Relaxed structures from a DFT study of Ga on Al's site near the interface of amorphous Al2O3 on amorphous InGaZn4O7

They can include metastable forms and reference structures, such as a clean host or a free molecule. Learned potentials proposed many of the starting structures, and made any amorphous part.

A periodic cell (Al51Ga12In11O155Zn44), relaxed in r2SCAN:
273
Lattice="11 0 0 0 11 0 0 0 25.5228" pbc="T T T"
Zn 3.559 4.398 0.048
Al 3.611 1.354 0.052
Zn 0.546 1.333 0.206
O 5.512 3.896 0.173
O 8.552 7.75 0.171
Al 10.671 4.582 0.355
Zn 2.237 6.967 0.378
Zn 10.507 7.904 0.446
Zn 5.079 8.633 0.383
Ga 6.638 0.499 0.516
O 6.997 9.729 0.582
In 7.551 5.813 0.666
O 3.198 8.84 0.792
Zn 8.614 2.301 1.429
O 2.985 5.602 1.444
O 6.003 7.196 1.432
O 3.949 1.87 1.71
O 10.42 1.554 1.839
O 6.869 1.364 2.123
O 7.757 3.981 2.068
O 10.845 4.473 2.146
O 0.867 7.601 2.094
In 7.744 8.45 2.121
In 5.696 3.194 2.278
Zn 4.455 6.516 2.388
Zn 1.349 5.699 2.588
O 8.689 6.599 2.567
Zn 2.359 8.894 2.635
Zn 10.727 10.892 2.804
O 9.541 9.363 2.953
O 1.675 10.676 3.042
Ga 3.05 0.95 3.061
Zn 0.334 2.774 3.169
O 4.868 4.876 3.328
Zn 10.481 7.681 3.534
In 8.947 4.816 3.641
O 3.795 7.908 3.626
O 6.952 9.582 3.654
O 2.16 2.431 3.811
O 4.407 10.98 3.824
Zn 6.314 0.619 3.852
O 5.488 2.51 4.388
O 1.953 5.46 4.45
Zn 5.265 8.954 4.445
Ga 8.651 10.015 4.601
O 10.205 3.362 4.711
In 3.43 3.84 4.677
O 10.289 0.162 4.795
Zn 5.742 5.752 4.834
O 0.927 8.37 4.849
O 9.96 6.298 5.041
Zn 2.609 7.297 5.08
Zn 1.022 10.315 5.234
O 7.568 5.014 5.276
O 7.676 0.44 5.352
O 6.358 7.384 5.57
Zn 4.316 0.533 5.699
In 0.384 4.818 5.755
O 8.928 8.637 5.794
Zn 9.448 1.578 5.908
Ga 8.133 6.861 5.914
O 4.656 4.661 6.1
O 2.462 0.246 6.174
In 6.465 3.24 6.177
O 5.077 9.762 6.208
In 10.757 7.942 6.605
O 1.855 3.581 6.655
O 3.28 7.728 6.831
Zn 6.663 10.798 6.911
O 5.421 1.462 7.04
Zn 1.548 1.653 7.018
O 8.222 2.474 7.135
Zn 5.374 8.156 7.248
O 0.597 6.162 7.43
O 0.788 9.512 7.434
Zn 2.85 9.603 7.397
O 10.733 1.49 7.585
O 8.762 6.891 7.732
Zn 4.705 5.12 7.98
O 6.271 4.038 8.21
Zn 2.37 6.791 8.22
O 6.782 9.613 8.428
Zn 9.73 2.872 8.534
Ga 2.002 3.836 8.517
O 5.619 6.76 8.537
Zn 4.261 1.183 8.572
Zn 0.072 10.846 8.627
Zn 7.017 2.342 8.775
Zn 7.322 5.623 8.849
O 2.591 2.12 8.886
Zn 10.267 5.723 8.942
O 3.875 10.299 8.914
O 3.139 5.126 9.125
In 8.373 8.505 9.161
O 8.816 4.471 9.335
O 0.422 4.008 9.409
O 9.545 10.142 9.685
O 2.375 7.738 9.84
O 5.716 1.39 9.927
O 8.584 2.04 10.058
Zn 5.721 10.229 10.069
O 10.447 7.149 10.244
O 1.189 10.974 10.243
O 7.549 7.07 10.424
Zn 5.544 7.28 10.394
In 2.867 9.612 10.678
Ga 8.583 0.373 10.815
In 2.163 1.703 10.975
Ga 1.095 7.266 11.04
Ga 8.443 3.677 11.094
Zn 3.493 5.112 11.204
O 4.786 8.844 11.241
O 6.621 3.911 11.333
O 7.207 10.345 11.34
Ga 5.432 2.478 11.373
Zn 0.43 4.405 11.369
Zn 10.814 9.995 11.401
O 3.73 3.191 11.512
Zn 8.998 6.943 11.737
O 3.502 0.316 11.804
O 9.623 4.937 11.833
O 4.958 6.142 11.94
O 1.732 5.772 12.022
O 1.21 8.813 12.03
O 9.797 0.424 12.181
O 0.741 2.669 12.155
O 9.411 8.642 12.647
Zn 6.491 5.309 12.762
O 8.459 2.631 12.857
Zn 4.757 7.849 12.974
Zn 7.757 9.579 13.023
O 5.649 1.625 13.11
Ga 10.195 1.988 13.126
Al 4.137 0.533 13.405
O 8.018 6.231 13.613
Zn 0.028 8.57 13.674
Zn 9.683 5.272 13.787
O 3.031 7.537 13.86
Zn 4.317 3.266 14.02
Al 2.036 6.072 13.996
Ga 7.119 2.426 14.093
Zn 1.583 2.682 14.142
O 6.347 8.31 14.116
O 2.733 4.425 14.217
O 0.246 6.638 14.166
O 3.207 1.663 14.278
O 6.191 4.074 14.319
O 4.238 9.984 14.322
O 0.226 1.232 14.399
O 10.506 3.694 14.379
O 7.21 10.63 14.6
O 1.238 9.603 14.825
Al 2.867 8.92 14.93
Al 7.587 7.309 14.974
Al 5.789 9.755 15.255
Al 0.377 10.986 15.544
O 7.789 1.897 15.746
O 9.043 7.854 15.852
Al 8.127 0.194 15.963
Al 5.902 4.761 16.046
O 4.374 5.693 16.004
O 1.901 6.036 15.975
O 9.714 10.443 15.956
O 4.58 3.24 16.132
Al 10.723 3.732 16.101
Al 2.983 4.421 16.133
Ga 0.182 6.729 16.08
O 1.478 3.263 16.247
O 6.879 6.349 16.256
O 5.316 0.158 16.551
O 10.041 5.367 16.563
O 3.196 8.439 16.585
O 6.367 8.901 16.707
O 0.933 0.519 17.044
O 7.366 4.124 16.989
Al 9.717 8.999 16.983
Al 4.821 1.783 17.092
O 0.33 8.271 17.12
O 9.839 2.81 17.245
Al 3.493 6.495 17.383
Al 1.604 2 17.522
Al 7.938 2.506 17.535
Al 8.471 5.393 17.51
O 7.729 0.048 17.716
Al 6.407 7.474 17.815
Al 1.948 8.686 17.837
O 3.275 1.55 17.939
O 3.066 4.723 17.92
Al 6.071 10.261 17.98
O 6.139 2.322 18.204
O 5.005 6.569 18.43
O 7.758 6.615 18.594
O 2.41 7.206 18.616
O 9.447 9.446 18.684
O 1.076 2.942 18.917
O 2.229 10.055 18.863
O 8.754 1.918 19.127
Al 10.175 3.083 19.101
O 9.15 4.585 19.065
O 5.972 8.836 19.084
O 5.079 0.143 19.335
Al 8.927 0.156 19.256
Al 3.323 0.376 19.269
Al 2.495 4.184 19.474
Al 5.723 3.094 19.718
O 6.438 4.688 20.049
O 3.922 3.099 20.105
O 1.127 5.298 20.066
Al 8.183 5.623 20.148
Al 5.181 5.934 20.072
Al 9.997 8.508 20.066
O 0.724 8.423 20.156
O 10.666 0.264 20.268
Al 2.016 6.967 20.33
Al 1.177 10.155 20.434
O 9.349 6.988 20.47
O 3.559 5.58 20.634
Al 5.027 8.65 20.575
O 7.74 10.808 20.566
O 2.434 0.445 20.808
Al 6.091 0.349 20.872
O 10.517 3.043 20.943
O 3.298 8.34 20.983
O 5.89 2.073 21.154
O 5.842 7.16 21.188
Al 0.56 4.372 21.426
O 9.511 9.19 21.649
Al 10.731 1.443 21.674
O 5.284 9.988 21.671
Al 4.241 2.634 21.852
O 8.36 5.548 22.024
O 2.175 3.765 22.052
O 1.82 6.642 22.143
Al 9.022 7.298 22.191
Al 8.394 10.485 22.234
O 0.942 10.074 22.373
O 9.222 1.132 22.528
Al 3.274 5.338 22.51
Al 2.337 0.327 22.6
O 3.95 1.153 22.788
O 4.701 4.086 22.818
Al 2.962 8.072 22.756
O 1.05 1.624 22.948
O 6.826 0.324 23.007
O 10.777 4.816 22.971
O 7.623 7.94 23.005
Al 5.964 7.219 23.082
O 4.2 6.83 23.164
Al 8.944 4.583 23.344
O 10.425 7.495 23.285
O 7.541 3.38 23.402
Al 10.607 9.312 23.384
Al 5.059 10.567 23.398
O 3.248 9.847 23.499
Al 7.889 1.662 23.559
Al 0.809 6.359 23.667
Al 1.632 3.27 23.783
O 8.955 9.948 23.903
Al 6.028 4.219 24.002
O 2.268 5.095 24.096
O 5.745 8.866 24.1
O 6.527 5.881 24.209
O 1.928 7.866 24.235
Al 7.69 8.887 24.558
O 3.011 2.742 24.768
Al 2.112 9.57 25.022
O 5.039 0.413 25.096
O 0.385 3.163 25.118
O 9.063 4.734 25.129
O 0.288 9.54 25.099
O 8.012 1.476 25.285
O 0.332 6.148 25.437
O 2.167 0.323 25.511

A periodic cell (Al51Ga12In11O155Zn44, charge +2), relaxed in r2SCAN:
273
Lattice="11 0 0 0 11 0 0 0 25.5228" pbc="T T T"
O 2.181 0.318 0.044
Al 3.62 1.354 0.062
Zn 3.573 4.387 0.055
Zn 0.556 1.34 0.181
O 5.521 3.901 0.179
O 8.564 7.763 0.193
Zn 2.312 6.917 0.296
Al 10.68 4.596 0.36
Zn 10.534 7.912 0.432
Zn 5.096 8.649 0.386
Ga 6.654 0.513 0.505
O 7.004 9.74 0.597
In 7.555 5.836 0.653
O 3.21 8.819 0.788
Zn 8.625 2.329 1.407
O 3.001 5.604 1.457
O 6.023 7.216 1.467
O 3.967 1.876 1.725
O 10.432 1.575 1.837
O 6.888 1.377 2.118
O 7.767 4.014 2.065
O 0.855 7.622 2.118
In 7.758 8.479 2.13
O 10.846 4.493 2.162
In 5.717 3.206 2.266
Zn 4.469 6.518 2.392
Zn 1.352 5.736 2.573
O 8.716 6.65 2.629
Zn 2.364 8.878 2.601
Zn 10.719 10.911 2.767
O 9.548 9.389 2.989
Ga 3.057 0.96 3.055
O 1.683 10.672 3.063
Zn 0.33 2.792 3.17
O 4.87 4.871 3.349
Zn 10.469 7.672 3.527
In 8.951 4.833 3.64
O 3.808 7.915 3.64
O 6.97 9.632 3.687
Zn 6.332 0.628 3.841
O 2.158 2.425 3.832
O 4.407 10.993 3.858
O 5.551 2.486 4.374
Zn 5.284 8.95 4.428
O 1.948 5.493 4.462
Ga 8.689 10.027 4.626
O 10.196 3.371 4.731
In 3.401 3.872 4.661
O 10.314 0.188 4.803
Zn 5.74 5.763 4.846
O 0.943 8.392 4.877
O 9.952 6.328 5.085
Zn 2.624 7.327 5.096
Zn 1.091 10.348 5.103
O 7.564 5.027 5.28
O 7.721 0.47 5.388
O 6.35 7.393 5.605
Zn 4.307 0.528 5.721
In 0.378 4.84 5.76
Zn 9.453 1.582 5.92
Ga 8.14 6.869 5.928
O 8.914 8.671 5.858
In 6.471 3.243 6.144
O 4.662 4.627 6.098
O 2.452 0.217 6.202
O 5.122 9.772 6.196
In 10.767 7.973 6.604
O 1.839 3.579 6.652
O 3.326 7.763 6.867
Zn 6.682 10.807 6.917
Zn 1.527 1.652 6.992
O 5.422 1.456 7.051
O 8.211 2.477 7.149
Zn 5.375 8.195 7.276
O 0.607 6.186 7.437
Zn 2.772 9.607 7.459
O 10.708 1.489 7.577
O 0.791 9.451 7.577
O 8.728 6.872 7.756
Zn 4.696 5.096 7.969
O 6.296 4.051 8.196
Zn 2.366 6.798 8.229
O 6.714 9.546 8.413
Ga 1.994 3.826 8.513
O 5.616 6.74 8.517
Zn 4.243 1.192 8.582
Zn 9.753 2.883 8.566
Zn 0.048 10.856 8.643
Zn 7.013 2.345 8.773
O 2.559 2.098 8.878
Zn 7.325 5.626 8.854
Zn 10.266 5.738 8.931
O 3.87 10.295 8.936
O 3.139 5.117 9.108
In 8.373 8.493 9.168
O 8.81 4.482 9.344
O 0.406 4.012 9.396
O 9.5 10.159 9.668
O 5.716 1.397 9.919
O 2.398 7.713 9.871
O 8.569 2.047 10.051
Zn 5.687 10.222 10.073
O 10.424 7.159 10.245
O 1.155 10.971 10.271
O 7.524 7.058 10.417
Zn 5.516 7.258 10.388
In 2.838 9.6 10.706
Ga 8.552 0.383 10.806
In 2.153 1.701 10.986
Ga 1.076 7.259 11.04
Ga 8.423 3.675 11.112
Zn 3.47 5.111 11.211
O 4.785 8.834 11.232
O 6.6 3.922 11.318
O 7.186 10.32 11.307
Ga 5.416 2.484 11.375
Zn 0.414 4.401 11.367
Zn 10.775 9.991 11.42
O 3.711 3.189 11.47
Zn 8.975 6.933 11.742
O 3.507 0.306 11.792
O 9.609 4.933 11.834
O 4.946 6.147 11.931
O 1.714 5.766 12.014
O 1.184 8.813 12.026
O 0.716 2.663 12.141
O 9.751 0.421 12.182
O 9.406 8.663 12.616
O 8.439 2.626 12.844
Zn 6.481 5.307 12.765
Zn 4.76 7.847 12.99
Zn 7.742 9.587 13.022
O 5.638 1.628 13.101
Ga 10.179 1.991 13.128
Al 4.133 0.526 13.402
O 8.019 6.246 13.594
Zn 0.009 8.563 13.688
Zn 9.673 5.263 13.797
O 3.023 7.535 13.847
Al 2.021 6.069 13.995
Ga 7.109 2.421 14.098
Zn 1.57 2.685 14.142
Zn 4.317 3.26 14.052
O 0.226 6.635 14.149
O 6.354 8.327 14.098
O 2.727 4.421 14.201
O 3.194 1.665 14.254
O 6.186 4.077 14.316
O 4.234 9.979 14.319
O 0.236 1.206 14.364
O 10.489 3.671 14.375
O 7.203 10.654 14.583
O 1.234 9.595 14.823
Al 2.864 8.911 14.934
Al 7.583 7.319 14.973
Al 5.79 9.773 15.259
Al 0.37 10.978 15.535
O 7.795 1.907 15.739
O 9.057 7.85 15.828
O 9.707 10.439 15.942
Al 8.125 0.202 15.958
O 4.358 5.687 15.999
O 1.878 6.03 15.951
O 4.571 3.241 16.13
Al 10.715 3.726 16.103
Al 2.96 4.429 16.125
Al 5.906 4.769 16.051
Ga 0.163 6.736 16.073
O 1.471 3.26 16.236
O 6.841 6.365 16.23
O 5.317 0.162 16.546
O 10.036 5.36 16.546
O 3.191 8.421 16.585
O 6.403 8.915 16.695
O 0.913 0.539 17.035
O 7.372 4.133 16.986
Al 9.707 8.999 16.983
Al 4.82 1.785 17.1
O 0.324 8.272 17.115
O 9.837 2.808 17.252
Al 3.5 6.51 17.385
Al 1.605 2.012 17.529
Al 7.934 2.503 17.542
Al 8.497 5.373 17.535
O 7.731 0.078 17.712
Al 6.412 7.478 17.805
Al 1.937 8.68 17.844
O 3.271 1.551 17.934
O 3.05 4.733 17.911
Al 6.081 10.271 17.983
O 6.136 2.338 18.201
O 5.014 6.559 18.419
O 7.77 6.618 18.573
O 2.413 7.204 18.618
O 9.44 9.457 18.679
O 2.216 10.073 18.838
O 1.079 2.955 18.918
O 8.749 1.932 19.139
Al 10.178 3.085 19.116
O 9.164 4.592 19.078
O 5.958 8.836 19.068
O 5.086 0.152 19.331
Al 8.93 0.169 19.264
Al 3.328 0.378 19.267
Al 2.502 4.197 19.486
Al 5.733 3.107 19.722
O 6.448 4.702 20.05
O 3.928 3.112 20.102
O 1.13 5.304 20.069
Al 5.187 5.945 20.075
O 0.722 8.432 20.139
Al 9.992 8.521 20.064
Al 8.184 5.633 20.156
O 10.666 0.276 20.264
Al 2.013 6.974 20.333
Al 1.172 10.164 20.43
O 9.337 7.004 20.469
O 3.564 5.589 20.633
Al 5.028 8.661 20.573
O 7.74 10.81 20.565
O 2.437 0.446 20.801
Al 6.095 0.36 20.878
O 10.528 3.048 20.953
O 3.294 8.354 20.974
O 5.895 2.086 21.156
O 5.845 7.174 21.187
Al 0.567 4.38 21.433
Al 10.737 1.446 21.681
O 9.516 9.2 21.652
O 5.283 9.998 21.671
Al 4.247 2.647 21.854
O 8.368 5.558 22.03
O 2.182 3.777 22.064
O 1.822 6.65 22.144
Al 9.023 7.309 22.194
Al 8.395 10.493 22.236
O 0.946 10.081 22.366
O 9.226 1.137 22.527
Al 3.282 5.353 22.514
Al 2.345 0.333 22.593
Al 2.959 8.092 22.748
O 3.954 1.164 22.787
O 4.706 4.099 22.823
O 6.827 0.337 23.006
O 1.057 1.626 22.961
O 10.788 4.827 22.98
O 7.627 7.945 23.015
Al 5.965 7.236 23.084
O 4.199 6.853 23.164
Al 8.955 4.592 23.347
O 10.423 7.506 23.295
O 7.549 3.396 23.408
Al 10.609 9.326 23.382
Al 5.063 10.581 23.398
O 3.249 9.864 23.507
Al 7.894 1.675 23.551
Al 0.803 6.37 23.661
Al 1.639 3.278 23.789
O 8.957 9.959 23.907
Al 6.036 4.231 24.002
O 2.288 5.113 24.112
O 5.755 8.882 24.108
O 6.517 5.898 24.223
O 1.923 7.884 24.227
Al 7.699 8.896 24.562
O 3.01 2.74 24.782
Al 2.118 9.576 25.029
O 5.048 0.422 25.103
O 0.391 3.177 25.126
O 9.072 4.754 25.136
O 0.293 9.561 25.102
O 8.026 1.49 25.279
O 0.354 6.158 25.447

A periodic cell (Al51Ga12In11O155Zn44, charge -1, net moment 1 μB), relaxed in r2SCAN:
273
Lattice="11 0 0 0 11 0 0 0 25.5228" pbc="T T T"
Al 3.606 1.351 0.04
Zn 3.549 4.393 0.052
Zn 0.543 1.332 0.222
O 5.498 3.884 0.161
O 8.548 7.747 0.166
Al 10.664 4.575 0.351
Zn 2.212 6.979 0.406
Zn 5.071 8.626 0.39
Ga 6.627 0.492 0.518
Zn 10.496 7.894 0.464
O 6.992 9.723 0.582
In 7.544 5.801 0.677
O 3.189 8.847 0.79
Zn 8.605 2.289 1.437
O 2.979 5.598 1.44
O 5.991 7.194 1.425
O 3.942 1.86 1.696
O 10.409 1.538 1.831
O 6.859 1.357 2.12
O 7.738 3.968 2.058
O 10.842 4.461 2.136
O 0.869 7.59 2.084
In 7.739 8.439 2.131
In 5.681 3.186 2.287
Zn 4.453 6.505 2.397
O 8.665 6.573 2.54
Zn 1.348 5.675 2.601
Zn 2.359 8.89 2.651
Zn 10.725 10.884 2.814
O 9.543 9.342 2.964
O 1.676 10.675 3.02
Ga 3.049 0.947 3.061
Zn 0.326 2.763 3.172
O 4.862 4.866 3.338
Zn 10.501 7.676 3.542
In 8.935 4.803 3.636
O 3.797 7.904 3.625
O 6.959 9.576 3.666
O 2.156 2.427 3.802
O 4.415 10.967 3.805
Zn 6.33 0.608 3.852
O 5.474 2.488 4.404
Zn 5.251 8.972 4.447
O 1.943 5.461 4.461
Ga 8.661 10.008 4.62
O 10.188 3.347 4.707
In 3.416 3.837 4.706
O 10.297 0.153 4.798
Zn 5.742 5.762 4.837
O 0.95 8.383 4.838
O 9.949 6.319 5.026
Zn 2.617 7.282 5.088
Zn 1.04 10.33 5.248
O 7.565 5.014 5.275
O 7.682 0.439 5.356
O 6.371 7.396 5.568
Zn 4.346 0.591 5.671
In 0.366 4.813 5.769
O 8.933 8.656 5.848
Zn 9.457 1.596 5.894
Ga 8.148 6.862 5.914
O 4.671 4.669 6.107
O 2.494 0.278 6.155
In 6.475 3.252 6.179
O 5.052 9.78 6.217
In 10.789 7.966 6.601
O 1.883 3.589 6.657
O 3.303 7.723 6.832
Zn 6.662 10.802 6.912
Zn 1.555 1.665 7.006
O 5.444 1.471 7.057
O 8.23 2.478 7.138
Zn 5.392 8.151 7.237
O 0.606 6.184 7.437
O 0.838 9.537 7.418
Zn 2.923 9.627 7.352
O 10.745 1.494 7.584
O 8.742 6.857 7.74
Zn 4.71 5.125 7.985
O 6.275 4.037 8.226
Zn 2.382 6.804 8.223
O 6.783 9.614 8.427
Zn 9.734 2.882 8.52
Ga 2.012 3.844 8.519
O 5.622 6.765 8.544
Zn 4.265 1.194 8.57
Zn 0.088 10.848 8.616
Zn 7.021 2.331 8.767
Zn 7.33 5.624 8.839
O 2.605 2.133 8.912
Zn 10.274 5.726 8.928
O 3.892 10.309 8.922
O 3.15 5.13 9.145
In 8.382 8.498 9.128
O 8.825 4.474 9.347
O 0.433 4.013 9.417
O 9.555 10.135 9.684
O 5.718 1.394 9.935
O 2.397 7.732 9.857
O 8.593 2.039 10.059
Zn 5.729 10.232 10.066
O 1.194 10.976 10.246
O 10.461 7.14 10.252
O 7.556 7.086 10.429
Zn 5.554 7.29 10.396
In 2.874 9.619 10.669
Ga 8.592 0.369 10.806
In 2.166 1.709 10.979
Ga 1.108 7.261 11.045
Ga 8.451 3.678 11.088
Zn 3.502 5.117 11.196
O 6.632 3.908 11.349
O 4.791 8.852 11.25
O 7.204 10.367 11.35
Ga 5.445 2.476 11.379
Zn 0.434 4.409 11.366
Zn 10.82 9.988 11.385
O 3.748 3.199 11.575
Zn 9.008 6.946 11.725
O 3.494 0.318 11.818
O 9.627 4.937 11.842
O 4.964 6.145 11.945
O 1.74 5.771 12.041
O 1.212 8.811 12.035
O 9.804 0.415 12.181
O 0.745 2.671 12.167
O 9.407 8.634 12.663
Zn 6.5 5.313 12.759
O 8.465 2.628 12.868
Zn 4.754 7.85 12.97
Zn 7.757 9.58 13.017
O 5.652 1.618 13.122
Ga 10.197 1.979 13.121
Al 4.134 0.537 13.414
O 8.019 6.227 13.626
Zn 0.032 8.573 13.67
Zn 9.685 5.274 13.787
O 3.033 7.538 13.871
Zn 4.305 3.276 13.973
Al 2.036 6.073 13.994
Ga 7.118 2.428 14.094
Zn 1.579 2.683 14.145
O 6.341 8.307 14.122
O 2.728 4.427 14.23
O 0.25 6.643 14.18
O 3.207 1.666 14.294
O 6.186 4.074 14.317
O 4.235 9.987 14.33
O 0.216 1.237 14.412
O 10.516 3.704 14.387
O 7.211 10.622 14.606
O 1.238 9.608 14.83
Al 2.867 8.923 14.934
Al 7.583 7.308 14.977
Al 5.788 9.751 15.255
Al 0.375 10.988 15.549
O 7.785 1.893 15.751
O 9.03 7.854 15.866
Al 8.125 0.191 15.966
Al 5.898 4.755 16.04
O 4.374 5.692 16.008
O 1.908 6.038 15.991
O 9.713 10.443 15.962
O 4.579 3.241 16.13
Al 10.725 3.736 16.105
Al 2.99 4.412 16.134
Ga 0.189 6.727 16.087
O 1.477 3.263 16.256
O 6.877 6.346 16.261
O 5.314 0.157 16.554
O 10.042 5.37 16.575
O 3.193 8.443 16.589
O 6.354 8.898 16.71
O 7.364 4.123 16.985
Al 9.714 8.998 16.986
O 0.929 0.518 17.052
Al 4.817 1.783 17.085
O 0.328 8.273 17.123
O 9.838 2.812 17.246
Al 3.481 6.489 17.38
Al 1.603 1.999 17.526
Al 7.936 2.509 17.532
Al 8.462 5.398 17.506
O 7.726 0.038 17.718
Al 6.397 7.471 17.815
Al 1.945 8.687 17.839
O 3.275 1.546 17.94
O 3.067 4.715 17.925
Al 6.066 10.259 17.983
O 6.136 2.319 18.201
O 4.994 6.571 18.432
O 7.747 6.613 18.599
O 2.402 7.203 18.615
O 9.446 9.443 18.686
O 1.073 2.938 18.922
O 2.227 10.054 18.866
O 8.749 1.914 19.122
Al 10.169 3.082 19.099
O 9.14 4.582 19.063
O 5.968 8.833 19.087
O 5.077 0.141 19.342
Al 8.921 0.152 19.255
Al 3.322 0.375 19.274
Al 2.494 4.183 19.481
Al 5.718 3.087 19.715
O 6.43 4.682 20.044
O 3.918 3.089 20.104
O 1.118 5.297 20.061
Al 8.175 5.621 20.147
Al 5.174 5.928 20.07
Al 9.994 8.505 20.067
O 0.721 8.422 20.156
O 10.662 0.264 20.266
Al 2.01 6.964 20.329
Al 1.172 10.154 20.437
O 9.348 6.983 20.467
O 3.552 5.572 20.629
Al 5.023 8.641 20.574
O 7.737 10.804 20.563
O 2.43 0.439 20.811
Al 6.09 0.344 20.886
O 10.506 3.043 20.939
O 3.295 8.331 20.98
O 5.89 2.07 21.152
O 5.839 7.152 21.184
Al 0.551 4.372 21.423
O 9.505 9.186 21.644
Al 10.724 1.443 21.672
O 5.28 9.977 21.671
Al 4.24 2.627 21.851
O 2.166 3.763 22.04
O 8.351 5.546 22.018
O 1.816 6.638 22.139
Al 9.017 7.295 22.189
Al 8.392 10.481 22.233
O 0.933 10.073 22.374
O 9.216 1.129 22.525
Al 3.267 5.331 22.508
Al 2.329 0.324 22.606
O 3.948 1.145 22.781
O 4.697 4.082 22.808
Al 2.959 8.063 22.756
O 1.045 1.625 22.934
O 6.819 0.32 22.991
O 10.766 4.816 22.962
O 7.618 7.939 23
Al 5.961 7.212 23.083
O 4.197 6.821 23.156
Al 8.933 4.582 23.342
O 10.424 7.491 23.275
O 7.533 3.376 23.392
Al 10.602 9.305 23.39
Al 5.052 10.552 23.398
O 3.243 9.836 23.489
Al 7.881 1.658 23.557
Al 0.807 6.354 23.669
Al 1.627 3.267 23.778
O 8.948 9.945 23.899
Al 6.02 4.214 24.001
O 2.259 5.087 24.086
O 5.739 8.858 24.1
O 6.526 5.874 24.2
O 1.929 7.855 24.236
Al 7.686 8.881 24.562
O 3.012 2.74 24.752
Al 2.105 9.563 25.019
O 5.033 0.404 25.086
O 0.381 3.158 25.108
O 9.057 4.728 25.122
O 0.282 9.525 25.098
O 7.997 1.47 25.28
O 0.322 6.142 25.429
O 2.159 0.326 25.466
